Relaxed surfaces of HfPO5 (Cmce)

Miller indices refer to the conventional cell with roughly a = 6.6 Å, b = 8.7 Å, c = 11.9 Å. A slab's termination, or an adsorbate's site, needn't be the most stable one. Unless it was free, the lattice is the bulk crystal's, which may come from another functional.

A (100) slab (16 Hf, 80 O and 16 P atoms), relaxed in r2SCAN:
112
Lattice="8.7604 0 0 0 11.8911 0 0 0 27.1994" pbc="T T F"
O 7.23 0.714 7.546
O 2.85 5.232 7.546
O 5.91 6.659 7.546
O 1.53 11.178 7.546
O 4.597 0.715 8.402
O 0.217 5.23 8.402
O 8.543 6.661 8.402
O 4.163 11.176 8.402
O 2.983 2.821 8.458
O 7.363 3.125 8.458
O 1.397 8.767 8.458
O 5.777 9.07 8.458
P 7.82 1.678 8.594
P 3.44 4.268 8.594
P 5.32 7.623 8.594
P 0.94 10.213 8.594
Hf 2.518 0.752 8.731
O 0.578 1.581 8.744
O 4.958 4.365 8.744
Hf 6.898 5.193 8.731
Hf 1.862 6.698 8.731
O 3.802 7.526 8.744
O 8.183 10.31 8.744
Hf 6.243 11.139 8.731
O 7.145 1.001 9.872
O 2.765 4.945 9.872
O 5.995 6.947 9.872
O 1.615 10.89 9.872
O 2.882 0.92 10.771
O 7.262 5.025 10.771
O 1.498 6.866 10.771
O 5.879 10.971 10.771
O 0.324 0.675 11.929
O 4.704 5.271 11.929
O 4.057 6.62 11.929
O 8.437 11.216 11.929
Hf 6.956 0.802 11.95
O 5.017 1.557 11.963
P 3.518 1.71 11.967
O 7.448 2.807 11.987
O 3.068 3.138 11.987
P 7.898 4.235 11.967
O 0.637 4.389 11.963
Hf 2.576 5.143 11.95
Hf 6.184 6.748 11.95
O 8.123 7.502 11.963
P 0.862 7.656 11.967
O 5.692 8.753 11.987
O 1.312 9.084 11.987
P 5.243 10.181 11.967
O 3.743 10.334 11.963
Hf 1.804 11.089 11.95
O 2.863 0.901 13.12
O 7.243 5.044 13.12
O 1.517 6.847 13.12
O 5.897 10.99 13.12
O 7.243 0.901 14.08
O 2.863 5.044 14.08
O 5.897 6.847 14.08
O 1.517 10.99 14.08
Hf 2.576 0.802 15.249
O 0.637 1.557 15.236
P 7.898 1.71 15.233
O 3.068 2.807 15.212
O 7.448 3.138 15.212
P 3.518 4.235 15.233
O 5.017 4.389 15.236
Hf 6.956 5.143 15.249
Hf 1.804 6.748 15.249
O 3.743 7.502 15.236
P 5.243 7.656 15.233
O 1.312 8.753 15.212
O 5.692 9.084 15.212
P 0.862 10.181 15.233
O 8.123 10.334 15.236
Hf 6.184 11.089 15.249
O 4.704 0.675 15.27
O 0.324 5.271 15.27
O 8.437 6.62 15.27
O 4.057 11.216 15.27
O 7.262 0.92 16.429
O 2.882 5.025 16.429
O 5.879 6.866 16.429
O 1.498 10.971 16.429
O 2.765 1.001 17.327
O 7.145 4.945 17.327
O 1.615 6.947 17.327
O 5.995 10.89 17.327
Hf 6.898 0.752 18.468
O 4.958 1.581 18.456
O 0.578 4.365 18.456
Hf 2.518 5.193 18.468
Hf 6.243 6.698 18.468
O 8.183 7.526 18.456
O 3.802 10.31 18.456
Hf 1.862 11.139 18.468
P 3.44 1.678 18.605
P 7.82 4.268 18.605
P 0.94 7.623 18.605
P 5.32 10.213 18.605
O 7.363 2.821 18.741
O 2.983 3.125 18.741
O 5.777 8.767 18.741
O 1.397 9.07 18.741
O 0.217 0.715 18.797
O 4.597 5.23 18.797
O 4.163 6.661 18.797
O 8.543 11.176 18.797
O 2.85 0.714 19.654
O 7.23 5.232 19.654
O 1.53 6.659 19.654
O 5.91 11.178 19.654

A (201) slab (16 Hf, 80 O and 16 P atoms), relaxed in r2SCAN:
112
Lattice="8.7604 0 0 4.3802 12.3366 0 0 0 28.8316" pbc="T T F"
O 10.123 9.652 7.63
O 10.284 12.263 7.617
O 4.785 11.628 7.679
O 2.91 1.385 8.056
P 9.726 10.916 8.223
O 8.17 11.076 8.415
O 8.781 0.381 8.611
Hf 6.421 11.966 8.735
Hf 6.803 0.854 9.164
O 7.166 5.334 9.198
P 3.475 1.927 9.375
O 7.483 2.793 9.39
O 4.961 1.713 9.577
O 3.129 3.381 9.597
O 4.415 5.938 9.624
O 10.26 6.803 9.659
O 10.373 11.206 9.696
P 7.819 4.171 9.962
O 9.32 4.273 10.166
O 2.678 0.962 10.366
Hf 2.478 5.136 10.391
O 5.909 10.984 10.534
Hf 6.181 6.42 10.733
P 9.604 7.363 10.933
O 5.704 8.473 10.889
O 4.085 6.3 11.037
O 8.092 7.229 10.987
O 7.304 0.397 11.131
O 7.071 4.416 11.348
O 10.05 8.769 11.255
P 5.283 9.832 11.407
O 3.781 10.002 11.501
Hf 10.569 10.686 11.722
O 8.429 10.894 11.666
O 10.242 6.348 11.972
O 9.093 12.161 12.097
Hf 6.964 12.258 12.24
O 2.784 4.239 12.292
O 0.637 0.601 12.512
P 7.897 0.781 12.517
O 5.977 6.036 12.802
O 5.958 10.197 12.77
O 3.074 1.807 12.94
O 7.459 2.149 12.95
P 3.487 3.217 13.229
O 4.987 3.395 13.233
O 11.579 12.015 13.363
Hf 6.94 4.089 13.462
O 9.064 4.201 13.526
O 10.227 10.012 13.762
O 8.419 5.49 13.93
Hf 10.542 5.627 13.928
O 3.745 6.345 14
P 5.244 6.489 14.109
O 7.25 11.723 14.256
O 10.053 7.554 14.406
O 5.673 7.889 14.426
O 2.87 3.72 14.576
P 9.625 8.954 14.722
O 8.125 9.098 14.831
Hf 6.162 9.817 14.904
O 4.039 9.953 14.902
O 5.847 5.431 15.07
O 4.684 11.242 15.306
Hf 11.32 11.354 15.37
O 7.199 3.428 15.469
O 9.367 12.048 15.598
P 7.867 12.226 15.602
O 7.459 0.957 15.882
O 3.074 1.299 15.892
O 10.358 9.407 16.029
O 10.338 5.246 16.061
P 7.897 2.326 16.314
O 9.398 2.505 16.32
O 7.164 11.204 16.54
Hf 2.584 3.185 16.591
O 4.713 3.282 16.735
O 5.862 9.095 16.86
Hf 6.189 4.757 17.11
O 4.049 4.549 17.166
O 8.161 5.441 17.331
P 9.663 5.611 17.425
O 11.451 11.027 17.484
O 5.67 6.674 17.577
O 7.304 2.709 17.701
O 3.712 8.215 17.845
O 8.465 9.143 17.795
O 10.084 6.97 17.943
P 5.224 8.08 17.899
Hf 10.562 9.023 18.099
O 10.289 4.459 18.298
Hf 6.858 10.307 18.441
O 2.678 2.144 18.465
O 4.94 11.17 18.666
P 12.199 11.272 18.87
O 5.993 4.237 19.136
O 5.879 8.64 19.172
O 8.796 9.505 19.207
O 7.509 12.062 19.234
O 4.961 1.393 19.255
O 7.483 0.313 19.441
P 3.475 1.18 19.456
O 11.547 10.109 19.633
Hf 6.803 2.252 19.667
Hf 2.041 3.477 20.096
O 8.781 2.726 20.221
O 3.79 4.367 20.417
P 5.346 4.527 20.608
O 2.91 1.721 20.775
O 5.904 3.18 21.215
O 9.165 3.815 21.152
O 5.743 5.791 21.202
